Relaxed surfaces of YZrO3 (C2)

Miller indices refer to the conventional cell with roughly a = 14.8 Å, b = 10.4 Å, c = 10.4 Å, beta = 134.8°. A slab's termination, or an adsorbate's site, needn't be the most stable one. Unless it was free, the lattice is the bulk crystal's, which may come from another functional.

A (011) slab (96 O, 32 Y and 32 Zr atoms), relaxed in r2SCAN with the first 74 atoms held:
160
Lattice="14.5859 0 0 -7.2682 12.6984 0 0 0 26.1985" pbc="T T F"
O 5.959 9.476 10.674
O 5.715 2.715 10.905
O 7.49 0.242 10.999
O 9.166 3.082 11.045
O 7.755 6.438 11.033
O -0.009 6.085 11.089
O 10.975 6.138 11.104
Y 13.033 0.937 11.299
Zr 9.517 0.927 11.439
Y 11.284 3.981 11.445
Y 7.29 4.256 11.426
Y -3.624 10.598 11.436
Zr 5.449 0.744 11.52
Zr 9.391 7.62 11.545
Y 3.814 3.867 11.595
Zr 0.254 4.108 11.637
Zr 5.897 7.509 11.563
Zr 3.889 10.472 11.617
Zr -1.754 7.071 11.691
Y 0.371 10.689 11.694
Zr 1.913 0.944 11.83
Y 1.804 7.427 11.764
Y 7.475 10.582 11.834
O 5.415 5.407 12.017
O 3.969 8.277 12.072
O -0.174 8.54 12.14
O 11.28 1.833 12.267
O 2.175 5.162 12.285
O -3.359 8.538 12.272
O 2.335 11.678 12.259
O -1.758 11.431 12.353
O 0.172 1.995 12.501
O 3.701 1.812 12.552
O -5.205 11.634 12.576
O 5.52 11.68 12.57
O 7.645 4.146 13.64
O 9.244 7.03 13.623
O 5.931 1.035 13.66
O 9.068 1.062 13.663
O 10.948 4.318 13.659
O 5.962 7.452 13.654
O -1.582 6.972 13.891
O 0.194 4.499 13.986
O 1.87 7.339 14.032
O 0.459 10.695 14.019
O 7.281 10.342 14.076
O 3.679 10.395 14.09
Y 5.737 5.194 14.285
Y 10.934 2.157 14.423
Zr 2.221 5.184 14.426
Y 3.987 8.237 14.431
Y -0.006 8.513 14.412
Zr -1.847 5.001 14.506
Zr -1.399 11.766 14.549
Zr 2.095 11.877 14.531
Zr 3.861 2.03 14.603
Y -3.482 8.124 14.582
Zr 7.544 8.365 14.623
Y 0.343 2.247 14.68
Zr 5.535 11.327 14.678
Y 7.447 2.141 14.82
Zr 9.202 5.201 14.816
Y -5.492 11.684 14.751
O -1.881 9.664 15.003
O 14.384 0.099 15.127
O -3.327 12.534 15.058
O 2.306 3.236 15.245
O 11.198 0.096 15.259
O 12.8 2.99 15.339
O 3.984 6.09 15.254
O -5.121 9.419 15.272
O 10.991 6.069 15.538
O 7.462 6.252 15.488
O 5.492 3.239 15.557
O 3.899 8.487 7.698
O -1.352 11.703 7.715
O 1.916 5.143 7.807
O 0.408 8.386 7.822
O 0.488 2.215 7.965
O -1.511 5.171 7.993
O 5.804 11.202 8.035
O 1.86 11.388 7.975
O -5.374 11.459 8.043
O 7.196 1.766 8.055
O 3.741 1.952 8.096
O 7.515 8.696 8.104
Y -1.474 9.456 8.265
Y 3.676 6.407 8.448
Y -3.301 12.412 8.444
Y -7.197 12.674 8.403
Zr 2.119 3.35 8.648
Zr 5.514 9.263 8.629
Zr -5.175 9.462 8.571
Zr -1.229 3.251 8.658
Y 3.849 12.285 8.67
Zr 5.549 2.702 8.827
Y 9.029 3.133 8.759
Zr -3.306 6.042 8.829
Y 0.208 6.374 8.763
Y 7.742 6.495 8.751
Zr 1.894 9.45 8.786
Zr 0.224 12.519 8.752
O 12.742 1.164 8.986
O 7.154 4.284 9.137
O 11.107 3.99 9.161
O 9.492 0.993 9.32
O 3.999 4.296 9.329
O -3.261 10.264 9.308
O 5.59 7.132 9.403
O 9.644 7.43 9.368
O -1.809 7.482 9.543
O 2.165 7.356 9.599
O 3.745 10.241 9.59
O 0.06 10.434 9.572
O 3.655 0.063 10.645
O -6.907 12.603 10.592
O 1.958 2.802 10.675
O -1.344 3.181 10.678
O 9.09 9.537 10.697
O 9.356 3.171 15.618
O 2.048 11.249 16.531
O -1.323 5.261 16.579
O 0.368 8.405 16.602
O 3.54 8.53 16.574
O 1.739 5.31 16.653
O -1.354 11.751 16.667
O 5.747 11.245 16.843
O 7.466 8.745 16.868
O 7.197 1.818 17.006
O 3.591 1.889 16.979
O 0.454 2.25 16.97
O -5.471 11.776 17.023
Y 14.496 0.139 17.323
Zr 2.163 3.425 17.344
Zr 5.383 9.211 17.326
Zr -4.98 9.263 17.376
Y -1.467 9.521 17.423
Y -3.339 12.438 17.384
Zr 0.493 12.534 17.391
Zr -1.598 3.269 17.479
Zr -3.391 6.272 17.546
Y 3.594 6.431 17.528
Zr 5.545 3.061 17.625
Y 3.83 12.369 17.581
Y 7.588 6.459 17.671
Y 9.048 3.15 17.772
Y 0.122 6.465 17.815
Zr 1.991 9.416 17.83
O 12.642 1.286 17.945
O 9.4 0.911 18.117
O 11.228 4.12 18.076
O 3.889 4.275 18.128
O 5.531 7.303 18.066
O -3.424 10.3 18.09
O 7.112 4.263 18.201
O -1.834 7.398 18.271
O 9.56 7.409 18.285
O 0.383 10.521 18.401
O 3.788 10.282 18.458
O 1.972 7.53 18.605

A (10-1) slab (48 O, 16 Y and 16 Zr atoms), relaxed in r2SCAN:
80
Lattice="10.2915 0 0 0 10.4 0 0 0 25.3903" pbc="T T F"
Y 2.708 0.528 7.646
Y 7.624 10.054 7.551
Y 5.412 2.646 7.946
O 9.727 9.952 8.044
Zr 0.236 8.05 8.15
O 2.045 9.154 8.517
O 7.032 1.28 8.735
O 8.909 7.036 8.73
O 9.457 3.56 8.758
O 4.362 6.915 8.837
O 3.812 3.679 8.912
O 4.287 1.05 9.043
O 1.584 1.474 9.117
O 6.708 9.028 9.092
O 6.611 3.905 9.206
O 1.38 6.671 9.176
Zr 8.16 2.728 9.856
Y 10.254 5.192 9.909
Zr 3.016 7.74 9.871
Y 5.064 5.25 10
Zr 0.41 10.28 10.083
Zr 7.931 7.851 10.336
Zr 5.646 0.111 10.364
Zr 2.921 2.493 10.368
O 9.435 1.329 10.955
O 4.183 9.156 10.956
O 1.517 4.018 11.143
O 6.654 6.41 11.194
O 1.458 9.015 11.294
O 6.632 1.615 11.421
O 8.974 3.893 11.404
O 3.686 6.485 11.428
O 9.357 6.655 11.441
O 4.344 3.643 11.616
O 6.729 9.189 11.714
O 1.686 1.447 11.826
Zr 0.191 2.81 12.417
Y 8.13 0.274 12.528
Y 5.296 7.662 12.548
Y 2.929 10.204 12.571
Y 8.075 5.41 12.82
Y 0.15 7.952 12.842
Y 2.984 4.94 12.862
Zr 5.336 2.404 12.973
O 6.832 3.767 13.565
O 1.583 6.426 13.676
O 9.489 1.571 13.774
O 4.212 8.959 13.95
O 3.828 1.321 13.986
O 1.486 3.599 13.969
O 8.832 9.129 13.963
O 6.604 6.599 14.097
O 6.663 1.196 14.248
O 1.508 9.204 14.196
O 4.289 3.885 14.435
O 9.329 6.458 14.434
Zr 8.067 2.721 15.022
Zr 0.5 5.104 15.027
Zr 2.786 7.763 15.054
Zr 5.556 5.334 15.307
Y 10.21 10.364 15.39
Y 5.108 0.023 15.482
Zr 3.014 2.486 15.534
Zr 8.162 7.874 15.519
O 1.465 1.309 16.184
O 6.526 8.943 16.214
O 6.73 3.74 16.274
O 9.432 4.164 16.347
O 1.562 6.586 16.298
O 8.958 1.535 16.478
O 4.311 1.654 16.632
O 9.508 8.7 16.553
O 1.886 3.934 16.655
O 3.763 8.578 16.66
O 7.191 6.46 16.873
Zr 5.382 7.564 17.24
O 4.581 5.663 17.346
Y 0.266 2.568 17.445
Y 7.853 4.686 17.744
Y 2.479 5.56 17.84

A (011) slab (96 O, 32 Y and 32 Zr atoms), relaxed in r2SCAN with the first 66 atoms held:
160
Lattice="14.5859 0 0 -7.2682 12.6984 0 0 0 27.2697" pbc="T T F"
O 5.931 1.035 11.745
O 9.068 1.062 11.748
O 7.645 4.146 11.725
O 10.948 4.318 11.744
O 9.244 7.03 11.708
O 5.962 7.452 11.738
O -1.582 6.972 11.976
O 0.194 4.499 12.07
O 1.87 7.339 12.117
O 0.459 10.695 12.104
O 7.281 10.342 12.16
O 3.679 10.395 12.175
Y 5.737 5.194 12.37
Y 10.934 2.157 12.507
Zr 2.221 5.184 12.51
Y 3.987 8.237 12.516
Y -0.006 8.513 12.497
Zr -1.847 5.001 12.591
Zr -1.399 11.766 12.634
Zr 2.095 11.877 12.616
Zr 3.861 2.03 12.688
Y -3.482 8.124 12.666
Zr 7.544 8.365 12.708
Y 0.343 2.247 12.765
Zr 5.535 11.327 12.763
Y -5.492 11.684 12.836
Y 7.447 2.141 12.905
Zr 9.202 5.201 12.901
O -1.881 9.664 13.088
O -3.327 12.534 13.143
O 14.384 0.099 13.212
O 11.198 0.096 13.344
O 2.306 3.236 13.33
O 3.984 6.09 13.338
O 12.8 2.99 13.424
O -5.121 9.419 13.356
O 5.492 3.239 13.641
O 9.353 3.192 13.647
O 10.991 6.069 13.623
O 7.462 6.252 13.573
O -1.365 5.292 14.732
O 1.772 5.319 14.734
O 0.349 8.403 14.711
O 3.651 8.575 14.73
O 1.947 11.287 14.694
O -1.334 11.709 14.725
O 5.708 11.228 14.962
O 7.253 1.9 15.147
O 0.431 2.254 15.09
O 7.483 8.756 15.057
O -5.427 11.595 15.103
O 3.651 1.953 15.162
Y -1.559 9.451 15.356
Y -0.034 0.072 15.483
Y 3.637 6.414 15.494
Zr -5.076 9.441 15.497
Y -3.309 12.494 15.502
Zr -1.427 3.325 15.62
Zr 2.067 3.435 15.602
Zr 5.442 9.258 15.577
Zr 5.507 2.886 15.749
Zr -3.436 6.287 15.674
Y 3.808 12.38 15.653
Zr 0.247 12.622 15.694
Y 9.066 3.243 15.822
Y 7.633 6.504 15.752
O -1.908 9.119 8.46
O 3.833 0.076 8.764
O -1.391 3.282 8.799
O -6.903 12.64 8.842
O 9.182 9.377 8.852
O 7.748 6.467 9.039
O 2.148 9.541 8.975
O 5.767 2.765 9.123
O 1.822 2.947 9.054
O 9.183 3.057 9.14
O 5.722 9.447 9.056
O 7.468 0.274 9.166
O -3.526 6.294 9.225
O -0.23 6.077 9.272
Y -3.485 10.54 9.317
Y 13.109 1.024 9.4
Y 11.277 4.031 9.524
Y 7.337 4.245 9.495
Zr -1.79 7.562 9.604
Zr 5.454 0.816 9.71
Zr 9.343 1.057 9.651
Y 3.798 3.838 9.747
Zr 6.025 7.533 9.726
Zr 9.386 7.597 9.704
Y 0.387 10.713 9.717
Zr 1.902 0.926 9.798
Zr 0.197 4.111 9.823
Y 1.746 7.411 9.836
Zr 3.834 10.259 9.844
Y 7.511 10.634 9.821
O 5.442 5.408 10.086
O 3.891 8.16 10.287
O -0.046 8.59 10.324
O 11.27 1.832 10.364
O 2.208 5.274 10.378
O 2.366 11.718 10.406
O -3.428 8.636 10.544
O -1.724 11.431 10.505
O -5.144 11.626 10.644
O 5.471 11.737 10.644
O 3.7 1.801 10.682
O 0.073 1.942 10.656
Y 0.155 6.392 15.871
Zr 1.895 9.439 15.885
O 12.683 1.238 16.137
O 11.222 4.042 16.135
O 7.06 4.377 16.223
O 9.471 1.01 16.349
O 9.577 7.506 16.305
O 3.927 4.356 16.351
O 5.503 7.23 16.434
O -3.335 10.34 16.384
O -1.809 7.489 16.604
O 3.703 10.339 16.572
O 0.179 10.475 16.602
O 2.053 7.444 16.698
O 2.039 2.769 17.627
O 3.557 0.182 17.728
O 5.898 9.52 17.709
O 9.003 9.569 17.749
O -6.994 12.622 17.698
O -1.379 3.349 17.75
O 5.675 2.779 17.912
O 7.514 0.28 17.963
O 10.888 6.156 18.04
O 9.088 3.328 18.108
O -0.09 6.069 18.069
O 7.745 6.499 18.072
Zr 5.474 0.711 18.36
Y 13.084 1.184 18.429
Y 11.196 4.012 18.447
Y 7.191 4.356 18.407
Zr 9.458 7.668 18.403
Zr 9.612 0.8 18.457
Zr 0.489 4.086 18.46
Y 3.824 3.97 18.634
Zr 5.723 7.488 18.573
Zr 3.799 10.314 18.585
Y -3.692 10.698 18.621
Zr -1.751 7.324 18.674
Y 0.282 10.681 18.767
Y 7.432 10.668 18.847
Zr 1.877 0.947 18.886
Y 1.736 7.338 18.856
O 5.373 5.527 19.065
O -1.734 11.506 19.131
O 11.148 1.875 19.164
O 2.11 5.166 19.2
O 3.912 8.289 19.176
O -3.403 8.537 19.191
O -0.159 8.499 19.276
O 2.289 11.579 19.288
O 0.319 2.082 19.465
O -5.359 11.776 19.665

A (21-1) slab (96 O, 32 Y and 32 Zr atoms), relaxed in r2SCAN with the first 71 atoms held:
160
Lattice="14.5859 0 0 7.2548 12.706 0 0 0 26.4059" pbc="T T F"
O 17.9 6.539 10.94
O 19.778 9.179 10.94
O 12.404 3.141 10.956
O 14.372 12.465 11.022
O 10.596 0.034 11.095
O 16.33 9.458 11.054
O 10.843 12.48 11.212
Zr 12.478 7.258 11.378
Y 7.289 4.258 11.515
Zr 15.971 7.279 11.488
Y 14.201 10.33 11.528
Y 18.196 10.603 11.525
Y 8.842 1.25 11.607
Y 5.478 7.117 11.633
Zr 12.358 1.121 11.665
Zr 14.325 4.11 11.726
Y 7.097 10.235 11.676
Zr 10.684 10.477 11.706
Zr 5.377 0.748 11.782
Y 3.296 4.334 11.781
Zr 1.841 1.108 11.865
Y 10.765 4.231 11.939
Zr 9.037 7.307 11.944
O 14.386 1.768 12.159
O 3.631 2.137 12.217
O 15.906 5.332 12.254
O 14.114 8.142 12.314
O 8.613 11.702 12.32
O 20.062 11.69 12.295
O 6.934 2.213 12.373
O 5.413 5.016 12.49
O 12.625 5.505 12.64
O 10.894 8.177 12.621
O 7.292 8.209 12.666
O 8.865 5.273 12.787
O 16.454 7.568 13.619
O 17.932 10.519 13.747
O 14.746 10.642 13.7
O 12.273 1.014 13.775
O 5.226 0.731 13.925
O 9.087 0.721 13.879
O 5.108 7.399 13.941
O 10.603 10.797 13.924
O 1.779 1.01 14.039
O 14.407 4.017 14.007
O 3.299 4.292 14.08
O 10.878 4.032 14.197
Zr 19.767 11.516 14.362
Y 14.236 1.882 14.513
Y 3.645 2.156 14.51
Y 14.578 8.516 14.499
Zr 8.675 11.537 14.472
Zr 5.062 5.379 14.649
Y 16.132 5.508 14.592
Y 12.768 11.375 14.618
Y 7.132 1.787 14.66
Zr 10.719 2.029 14.69
Zr 7.029 8.368 14.71
Zr 12.667 5.006 14.767
Zr 9.13 5.366 14.849
Y 10.585 8.592 14.765
Y 18.054 8.489 14.923
Zr 16.327 11.565 14.929
O 7.089 6.026 15.144
O 10.921 6.395 15.202
O 8.61 9.591 15.239
O 5.511 3.243 15.28
O 8.648 3.254 15.305
O 21.403 12.4 15.299
O 14.224 6.471 15.357
O 12.703 9.274 15.474
O 14.679 2.128 7.836
O 4.974 5.233 7.844
O 3.362 2.108 7.904
O 9.047 11.648 7.903
O 12.48 5.02 8.022
O 10.629 8.518 7.98
O 10.634 2.32 8.112
O 9.009 5.108 8.147
O 16.397 5.069 8.067
O 7.013 8.245 8.059
O 12.499 11.531 8.137
O 18.135 8.181 8.175
Zr 5.086 3.083 8.533
Y 6.936 6.043 8.511
Y 10.863 6.326 8.49
Y 0.055 0.043 8.62
Zr 8.829 3.1 8.611
Y 8.773 9.644 8.626
Y 12.756 2.941 8.68
Y 14.364 5.97 8.746
Zr 12.19 9.576 8.746
Y 3.485 0.028 8.826
Y 10.527 0.146 8.82
Zr 16.282 3.069 8.804
Zr 18.003 6.169 8.796
Zr 5.332 9.068 8.86
Zr 14.297 12.357 8.882
Zr 16.468 9.496 8.951
O 18.163 10.603 9.226
O 8.593 1.057 9.313
O 12.755 7.458 9.332
O 14.476 10.263 9.259
O 6.786 3.869 9.412
O 15.87 7.508 9.352
O 6.859 10.65 9.414
O 12.663 0.753 9.489
O 5.399 1.311 9.612
O 3.621 4.04 9.676
O 14.578 3.989 9.703
O 1.594 1.036 9.814
O 9.16 3.297 10.678
O 10.635 6.267 10.714
O 7.436 6.387 10.689
O 12.26 9.458 10.817
O 9.068 9.196 10.882
O 19.926 9.75 15.599
O 14.478 12.442 15.579
O 18.206 12.373 15.634
O 16.174 9.508 15.775
O 14.794 2.201 16.646
O 9.21 11.787 16.643
O 3.328 2.09 16.678
O 16.257 4.979 16.771
O 5 5.387 16.768
O 10.594 2.25 16.881
O 12.501 5.005 16.913
O 7.093 8.214 16.921
O 12.386 11.57 16.911
O 9.087 5.484 17.013
O 10.588 8.597 17.039
O 18.282 8.205 17.081
Zr 8.626 2.799 17.431
Zr 5.056 3.196 17.419
Y 11 6.499 17.447
Y 12.807 2.886 17.53
Y 6.988 6.064 17.455
Zr 17.788 6.24 17.49
Y 8.764 9.746 17.489
Y 0.058 0.093 17.603
Zr 12.57 9.529 17.606
Zr 14.354 12.544 17.584
Y 14.41 6.05 17.68
Zr 19.939 9.44 17.688
Y 10.653 0.072 17.781
Zr 16.43 9.517 17.774
Y 3.548 0.133 17.856
Zr 16.235 3.079 17.944
O 6.935 3.847 18.004
O 5.544 1.272 18.079
O 16.08 7.469 18.137
O 12.676 0.812 18.183
O 12.862 7.592 18.171
O 14.515 10.365 18.165
O 6.864 10.677 18.194
O 18.136 10.511 18.316
O 8.644 1.013 18.458
O 3.483 4.044 18.452
O 14.566 4.006 18.641
O 1.711 1.189 18.697

A (11-1) slab (48 O, 16 Y and 16 Zr atoms), relaxed in r2SCAN with the first 34 atoms held:
80
Lattice="8.9542 0 0 -2.9201 8.4705 0 0 0 28.4655" pbc="T T F"
O 0.975 0.756 11.401
Zr 6.269 4.964 11.448
O 4.147 5.479 11.482
O -0.543 4.932 11.606
Zr 2.897 7.243 11.62
O 2.444 3.129 11.705
Zr 3.137 1.104 11.758
O 5.246 0.981 11.851
O 5.686 4 13.238
Y 0.048 6.356 13.184
O 6.71 6.355 13.191
O 4.142 8.157 13.205
Y 3.43 4.217 13.344
Zr 6.164 1.993 13.405
O 2.553 0.027 13.523
Y 0.255 0.086 13.519
O -0.569 2.297 13.491
O 2.269 6.256 13.456
O 2.113 3.31 14.943
O 5.338 0.697 15.038
Zr 6.343 5.334 14.984
O -0.437 5.22 15.053
Zr 3.453 7.298 15.062
O 4.279 5.258 15.243
Y 3.069 1.244 15.274
Zr -0.022 3.039 15.419
O 0.73 1.087 15.493
O 6.782 3.221 15.474
O 2.212 6.389 16.642
Y 2.995 4.257 16.818
O 4.176 8.199 16.807
Y 6.121 1.763 16.992
O 6.637 5.998 17.024
O -0.452 8.233 17.002
O -1.173 4.234 7.402
O 1.395 1.284 7.748
O 5.204 7.312 7.724
O 1.111 7.139 7.861
Zr 0.231 3.002 7.98
Y 5.909 5.273 8.002
Zr 3.347 0.651 8.091
O 5.484 0.769 8.055
O 3.635 5.17 8.161
Zr 3.188 7.274 8.316
O 1.179 4.046 9.332
O 8.217 2.059 9.402
Y -2.685 8.393 9.37
O 3.621 1.944 9.682
Y 0.213 6.189 9.662
O 5.432 3.967 9.755
O -2.108 6.25 9.781
Y 5.995 1.818 9.898
Zr 3.261 4.268 9.93
O 4.04 8.11 10.085
Y 0.137 2.862 11.398
O 0.821 7.438 11.353
Zr -2.687 8.251 16.984
Y 0.041 6.081 17.131
O 3.849 2.221 17.17
O 0.788 3.894 17.255
O 6.703 3.242 18.65
O 4.026 5.037 18.644
Y 3.222 7.151 18.609
Zr 3.257 0.86 18.818
O 1.197 1.372 18.84
O 5.391 0.713 18.9
Zr -0.12 3.054 18.997
O -0.744 5.295 19.102
Zr 6.145 5.331 19.134
O 5.547 7.413 19.066
O 3.685 2.25 20.277
O 1.162 4.114 20.282
Y 5.92 2.233 20.435
Zr 0.561 6.206 20.434
O -0.282 8.083 20.383
Y 0.512 0.124 20.543
O 8.087 1.819 20.575
Y 3.301 4.364 20.635
O 2.534 6.477 20.704
O 5.517 4.348 20.824

A (001) slab (96 O, 32 Y and 32 Zr atoms), relaxed in r2SCAN with the first 60 atoms held:
160
Lattice="10.2915 0 0 0 14.6559 0 0 0 30.1266" pbc="T T F"
Y 2.942 1.845 12.991
O 9.408 4.001 13.05
Zr 8.08 5.646 12.99
O 9.435 7.311 13.04
Y 8.088 9.173 12.991
O 4.262 11.329 13.05
Zr 2.934 12.974 12.99
O 4.29 14.639 13.04
O 8.845 0.03 13.305
Y 8.097 2.164 13.29
Zr 2.921 5.296 13.309
O 3.699 7.358 13.305
Y 2.951 9.492 13.29
Zr 8.067 12.624 13.309
O 1.581 0.009 13.47
O 1.649 3.56 13.494
O 6.672 4.04 13.452
O 6.727 7.337 13.47
O 6.795 10.888 13.494
O 1.527 11.368 13.452
Zr 5.33 3.456 15.048
O 4.36 5.296 14.985
O 1.529 5.765 15.014
Zr 0.185 10.784 15.048
O 9.505 12.624 14.985
O 6.675 13.093 15.014
Y 0.001 0.091 15.063
Y 5.165 0.091 15.063
O 6.675 1.744 15.113
O 3.853 1.97 15.061
O 9.505 2.213 15.142
Zr 0.185 4.053 15.078
O 8.998 5.539 15.066
Y 0.019 7.419 15.063
Y 5.147 7.419 15.063
O 1.529 9.072 15.113
O 8.998 9.298 15.061
O 4.36 9.541 15.142
Zr 5.33 11.381 15.078
O 3.853 12.867 15.066
O 6.795 3.949 16.633
O 1.649 11.277 16.633
O 1.581 0.172 16.657
O 1.527 3.469 16.674
O 6.727 7.5 16.657
O 6.672 10.797 16.674
O 8.845 0.151 16.821
Zr 8.067 2.214 16.818
Y 2.951 5.345 16.836
O 3.699 7.479 16.821
Zr 2.921 9.542 16.818
Y 8.097 12.673 16.836
O 4.29 0.198 17.086
Zr 2.934 1.864 17.137
O 4.262 3.508 17.077
Y 8.088 5.664 17.136
O 9.435 7.526 17.086
Zr 8.08 9.191 17.137
O 9.408 10.836 17.077
Y 2.942 12.992 17.136
Y 10.222 0.045 7.721
O 9.629 5.291 7.731
O 8.998 12.83 7.715
O 9.008 2.021 7.755
Y 10.147 7.43 7.776
O 1.43 1.78 7.898
O 9.359 9.548 7.862
O 1.354 13.024 7.927
Zr 0.052 11.374 8.046
Zr 0.11 3.408 8.073
O 1.391 7.392 9.239
O 6.798 0.184 9.433
O 8.711 7.429 9.416
O 3.537 0.134 9.497
Zr 2.736 1.966 9.488
Y 8.065 5.261 9.546
O 1.4 10.764 9.524
Y 2.884 12.649 9.459
O 1.561 3.917 9.554
Zr 8.067 9.533 9.592
O 6.889 11.155 9.617
O 9.489 0.172 9.722
O 6.714 3.489 9.712
O 4.13 10.794 9.729
Y 8.006 13.024 9.744
Zr 7.946 1.808 9.801
O 9.381 3.459 9.841
Y 2.847 5.705 9.776
O 4.076 7.546 9.801
Zr 2.932 9.191 9.939
Y 5.26 0.113 11
O 4.147 2.291 11.062
Y 0.15 7.407 11.121
O 6.674 9.055 11.13
O 9.336 9.517 11.136
O 1.496 1.835 11.153
O 6.804 5.646 11.311
Zr 5.474 11.133 11.295
O 1.67 12.904 11.28
Zr 0.371 3.722 11.458
Zr 5.615 3.704 11.513
O 4.16 5.237 11.54
Zr 0.406 11.111 11.517
Y 5.31 7.348 11.629
O 1.602 9.127 11.595
O 9.313 12.632 11.627
Y 0.145 0.044 11.675
O 6.707 1.801 11.671
O 1.528 5.666 11.726
O 6.635 12.952 11.729
O 6.674 1.843 18.401
O 1.489 9.213 18.398
Y 0.164 0.161 18.498
O 1.561 5.709 18.455
Y 5.291 7.465 18.452
O 4.167 9.533 18.5
O 6.748 13.038 18.532
O 9.306 2.272 18.586
Zr 0.469 3.805 18.613
Zr 5.551 11.054 18.61
Zr 5.516 3.787 18.669
O 1.659 1.863 18.816
O 6.815 9.261 18.846
Zr 0.328 11.032 18.832
Y 5.296 0.102 19.006
O 6.642 5.674 18.974
O 4.19 12.648 18.99
O 1.528 13.11 18.997
O 9.292 5.218 19.065
Y 0.114 7.396 19.126
Zr 8.077 12.974 20.188
O 4.236 4.05 20.286
Zr 2.8 5.701 20.325
O 9.222 14.619 20.326
Y 7.993 1.804 20.35
O 1.568 4.02 20.415
O 4.344 7.337 20.405
Y 2.861 9.141 20.382
O 9.276 11.371 20.398
O 1.743 11.01 20.51
Zr 2.921 12.632 20.535
Y 2.92 2.248 20.581
O 6.707 3.592 20.573
Zr 7.881 5.543 20.638
O 8.683 7.375 20.63
O 6.546 11.401 20.602
O 3.565 0.08 20.711
O 1.652 7.325 20.694
Y 8.029 9.516 20.668
O 6.537 0.117 20.887
Zr 5.256 4.102 22.054
Zr 5.198 10.791 22.081
O 6.576 5.729 22.229
O 6.5 9.141 22.2
O 4.213 12.617 22.265
Y 5.001 0.079 22.351
O 4.484 2.218 22.396
O 3.862 5.488 22.372
Y 5.076 7.464 22.406
O 3.852 9.335 22.411
